Relaxed structures: P-4m2 HgCdTe2(001) [zincblende (100)] on P63/mmc InGaO3(10-12)

4 cells of HgCdTe2(001) on 2 of InGaO3(10-12), with [1-10] along [1-210]; the film is strained by +2.3% and +1.9% in the plane and −3.1% along its normal. The learned potential PET-MAD placed the film on the substrate, for up to three pairs of terminations. DFT then relaxed up to 6 Å on each side of the interface, with the rest of the substrate held and the rest of the film rigid, and the same atoms of each slab alone.

The strained slab of P-4m2 HgCdTe2(001) [zincblende (100)] alone (16 Cd, 16 Hg and 32 Te atoms), relaxed in r2SCAN+rVV10:
64
Lattice="6.643 0 0 0 13.3323 0 0 0 35.84" pbc="T T F"
Hg 0.701 2.005 6.63
Hg 0.701 8.669 6.63
Te 5.481 0.139 6.731
Te 2.561 3.872 6.737
Te 5.481 6.805 6.731
Te 2.561 10.538 6.736
Cd 4.015 2.001 8.389
Cd 0.694 5.335 8.387
Cd 4.016 8.667 8.39
Cd 0.694 12.001 8.386
Te 2.353 0.335 9.974
Te 5.69 3.656 9.973
Te 2.354 7.001 9.974
Te 5.69 10.322 9.974
Hg 0.702 1.994 11.573
Hg 4.024 5.327 11.573
Hg 0.702 8.66 11.573
Hg 4.024 11.993 11.573
Te 5.684 0.327 13.167
Te 2.363 3.66 13.167
Te 5.684 6.993 13.167
Te 2.363 10.326 13.167
Cd 4.024 1.994 14.748
Cd 0.702 5.327 14.748
Cd 4.024 8.66 14.748
Cd 0.702 11.993 14.748
Te 2.363 0.327 16.328
Te 5.684 3.66 16.328
Te 2.363 6.993 16.328
Te 5.684 10.326 16.328
Hg 0.702 1.994 17.923
Hg 4.024 5.327 17.923
Hg 0.702 8.66 17.923
Hg 4.024 11.993 17.923
Te 5.684 0.327 19.517
Te 2.363 3.66 19.517
Te 5.684 6.993 19.517
Te 2.363 10.326 19.517
Cd 4.024 1.994 21.098
Cd 0.702 5.327 21.098
Cd 4.024 8.66 21.098
Cd 0.702 11.993 21.098
Te 2.363 0.327 22.678
Te 5.684 3.66 22.678
Te 2.363 6.993 22.678
Te 5.684 10.326 22.678
Hg 0.702 1.994 24.273
Hg 4.024 5.327 24.273
Hg 0.702 8.66 24.273
Hg 4.024 11.993 24.273
Te 5.679 0.316 25.873
Te 2.375 3.666 25.875
Te 5.679 6.982 25.873
Te 2.375 10.332 25.875
Cd 4.029 1.992 27.459
Cd 0.702 5.321 27.459
Cd 4.029 8.659 27.459
Cd 0.702 11.987 27.459
Te 2.162 0.526 29.109
Te 5.884 3.457 29.118
Te 2.162 7.192 29.109
Te 5.884 10.124 29.118
Hg 4.02 5.323 29.21
Hg 4.02 11.989 29.21
